Relaxed surfaces of Pt5Pd3Au4 (P-1)

Miller indices refer to the conventional cell with roughly a = 4.9 Å, b = 4.9 Å, c = 16.4 Å, alpha = 87.1°, beta = 90.2°, gamma = 80.3°. A slab's termination, or an adsorbate's site, needn't be the most stable one. Unless it was free, the lattice is the bulk crystal's, which may come from another functional.

A (001) slab with O2H added as an adsorbate (Au16HO2Pd12Pt20), relaxed in r2SCAN with the first 24 atoms held:
51
Lattice="-4.038 4.7931 0 -5.691 -4.7931 0 0 0 29.89" pbc="T T F"
Au -4.797 -1.22 6.076
Au -3.97 3.573 6.076
Au -8.061 0.991 6.646
Au -3.196 0.991 6.646
Au -7.229 -1.619 7.296
Au -2.364 -1.619 7.296
Au -5.625 0.607 8.037
Au -0.76 0.607 8.037
Pd -4.804 -2.014 8.761
Pd -3.977 2.779 8.761
Pd -8.027 0.177 9.427
Pd -3.163 0.177 9.427
Pd -7.221 -2.416 10.081
Pd -6.395 2.377 10.081
Pt -5.588 -0.224 10.752
Pt -0.723 -0.224 10.752
Pt -4.803 -2.82 11.387
Pt -3.977 1.973 11.387
Pt -8.054 -0.642 12.041
Pt -3.19 -0.642 12.041
Pt -6.45 1.527 12.713
Pt -1.586 1.527 12.713
Pt -5.669 -1.093 13.37
Pt -4.843 3.7 13.37
Pt -4.89 -3.703 14.027
Pt -4.062 1.088 14.017
Pt -8.142 -1.535 14.678
Pt -3.288 -1.54 14.678
Pt -1.683 0.629 15.348
Pt -6.541 0.626 15.359
Pt -5.763 -1.991 16.022
Pt -4.928 2.81 15.996
Pt -9.015 0.222 16.644
Pt -4.144 0.215 16.635
Pd -3.349 -2.386 17.302
Pd -2.501 2.403 17.307
Pd -6.561 -0.202 17.972
Pd -1.707 -0.191 17.959
Pd -4.913 2.006 18.615
Pd -5.763 -2.805 18.707
Au -8.97 -0.615 19.343
Au -4.116 -0.612 19.355
Au -7.345 1.616 20.048
Au -2.473 1.609 20.089
Au -1.67 -0.994 20.72
Au -6.537 -0.992 20.769
Au -4.915 1.234 21.302
Au -5.729 -3.569 21.405
O -7.87 -0.285 23.06
O -9.144 0.356 23.174
H -7.276 0.399 23.406

A (001) slab with O2H added as an adsorbate (Au16HO2Pd12Pt20), relaxed in r2SCAN with the first 24 atoms held:
51
Lattice="-4.038 4.7931 0 -5.691 -4.7931 0 0 0 29.89" pbc="T T F"
Au -4.797 -1.22 6.076
Au -3.97 3.573 6.076
Au -8.061 0.991 6.646
Au -3.196 0.991 6.646
Au -7.229 -1.619 7.296
Au -2.364 -1.619 7.296
Au -5.625 0.607 8.037
Au -0.76 0.607 8.037
Pd -4.804 -2.014 8.761
Pd -3.977 2.779 8.761
Pd -8.027 0.177 9.427
Pd -3.163 0.177 9.427
Pd -7.221 -2.416 10.081
Pd -6.395 2.377 10.081
Pt -5.588 -0.224 10.752
Pt -0.723 -0.224 10.752
Pt -4.803 -2.82 11.387
Pt -3.977 1.973 11.387
Pt -8.054 -0.642 12.041
Pt -3.19 -0.642 12.041
Pt -6.45 1.527 12.713
Pt -1.586 1.527 12.713
Pt -5.669 -1.093 13.37
Pt -4.843 3.7 13.37
Pt -4.891 -3.702 14.016
Pt -4.06 1.089 14.022
Pt -8.149 -1.537 14.678
Pt -3.279 -1.535 14.68
Pt -6.546 0.635 15.347
Pt -1.676 0.624 15.367
Pt -5.756 -1.978 15.997
Pt -4.929 2.808 16.013
Pt -9.003 0.226 16.634
Pt -4.145 0.222 16.644
Pd -3.332 -2.364 17.313
Pd -2.515 2.412 17.305
Pd -6.567 -0.18 17.954
Pd -1.7 -0.193 17.985
Pd -5.749 -2.776 18.614
Pd -4.92 1.983 18.66
Au -8.977 -0.608 19.34
Au -4.122 -0.595 19.377
Au -7.33 1.614 20.059
Au -2.496 1.629 20.086
Au -6.558 -0.992 20.729
Au -1.662 -0.976 20.726
Au -5.722 -3.543 21.288
Au -4.869 1.123 21.409
O -5.737 3.226 23.163
O -5.255 1.869 23.298
H -2.631 -1.67 23.407
